Relaxed point defects in LiAu3 (I4/mmm)

Each is one defect in a periodic cell, named by the atoms that it adds and removes. Nearby atoms may have rearranged, and its site needn't be the most stable one. Unless it was free, the lattice is the bulk crystal's, which may come from another functional.

One Li vacancy (Au36Li11), relaxed in r2SCAN:
47
Lattice="5.9552 5.9552 4.1682 5.9552 -5.9552 -4.1682 -3.9701 3.9701 -8.3363" pbc="T T T"
Au 1.986 -0.006 -10.422
Au 1.988 -1.978 -8.335
Li 3.991 0.018 -8.338
Au 1.985 1.987 -8.337
Au 5.985 2.016 -8.338
Li 3.976 3.97 -8.335
Au 1.987 0.001 -6.251
Au 5.96 0.007 -6.26
Au -0.008 1.986 -6.26
Au 3.978 1.989 -6.26
Au 7.941 2 -6.256
Au -1.994 3.974 -6.254
Au 1.983 3.97 -6.251
Au 5.965 3.974 -6.252
Au -0.003 5.958 -6.255
Au 3.973 5.957 -6.253
Au 3.977 -1.988 -6.246
Au 4 -3.998 -4.166
Li 2.004 -2.003 -4.166
Li 5.957 -1.987 -4.165
Au 3.974 0.003 -4.169
Au 7.939 0.001 -4.168
Li -1.985 1.985 -4.168
Li 1.979 1.979 -4.168
Li 5.961 1.991 -4.169
Au 0.001 3.969 -4.168
Au 3.966 3.967 -4.167
Li 1.983 5.957 -4.171
Li 5.936 5.973 -4.17
Au 3.941 7.968 -4.17
Au 3.967 -1.987 -2.083
Au 7.944 -1.988 -2.081
Au 1.975 -0.004 -2.085
Au 5.957 0 -2.085
Au 9.935 -0.004 -2.082
Au -0.001 1.971 -2.08
Au 3.963 1.981 -2.076
Au 7.949 1.984 -2.076
Au 1.98 3.963 -2.076
Au 5.954 3.969 -2.085
Au 3.963 5.958 -2.09
Li 3.964 0 -0.002
Au 1.955 1.954 0.001
Au 5.955 1.983 0.001
Li 3.949 3.952 0.002
Au 5.952 5.948 -0.001
Au 5.955 3.976 2.086

One Au vacancy (Au35Li12), relaxed in r2SCAN:
47
Lattice="5.9552 5.9552 4.1682 5.9552 -5.9552 -4.1682 -3.9701 3.9701 -8.3363" pbc="T T T"
Au 1.991 -0.037 -10.426
Li 0.086 -0.081 -8.336
Li 3.89 -0.077 -8.333
Au 1.986 1.952 -8.333
Au 5.935 1.968 -8.344
Li 3.964 3.961 -8.33
Au 3.936 -1.977 -6.257
Au 5.953 0.001 -6.252
Au -0.001 1.984 -6.252
Au 3.972 1.984 -6.252
Au 7.94 2.005 -6.267
Au -2.015 3.96 -6.259
Au -0.014 5.942 -6.252
Au 3.979 5.945 -6.257
Au 1.985 -0.02 -6.238
Au 1.983 3.962 -6.235
Au 5.99 3.962 -6.248
Au 3.97 -3.97 -4.168
Li 1.986 -1.97 -4.164
Li 5.961 -1.976 -4.174
Au -0.02 0.024 -4.162
Au 3.991 0.018 -4.161
Au 7.939 0.033 -4.172
Li 1.988 1.999 -4.164
Li 6.036 2.063 -4.171
Li 9.839 2.066 -4.169
Au -0.04 3.968 -4.167
Au 4.01 3.972 -4.169
Li 1.982 5.941 -4.172
Au 3.99 7.916 -4.174
Li 1.984 9.911 -4.172
Au 3.987 -1.99 -2.085
Au 7.928 -1.992 -2.089
Au 1.988 0.001 -2.089
Au 5.967 0.007 -2.079
Au 9.909 0.005 -2.083
Au -0.009 1.996 -2.079
Au 3.984 1.998 -2.085
Au 7.934 2.022 -2.079
Au 1.987 3.979 -2.101
Au 5.985 3.981 -2.077
Au 3.971 5.957 -2.084
Li 3.979 -0.005 -0.003
Au 1.993 1.991 -0.011
Au 5.947 1.979 0.011
Li 3.961 3.975 0.003
Au 5.952 3.969 2.089
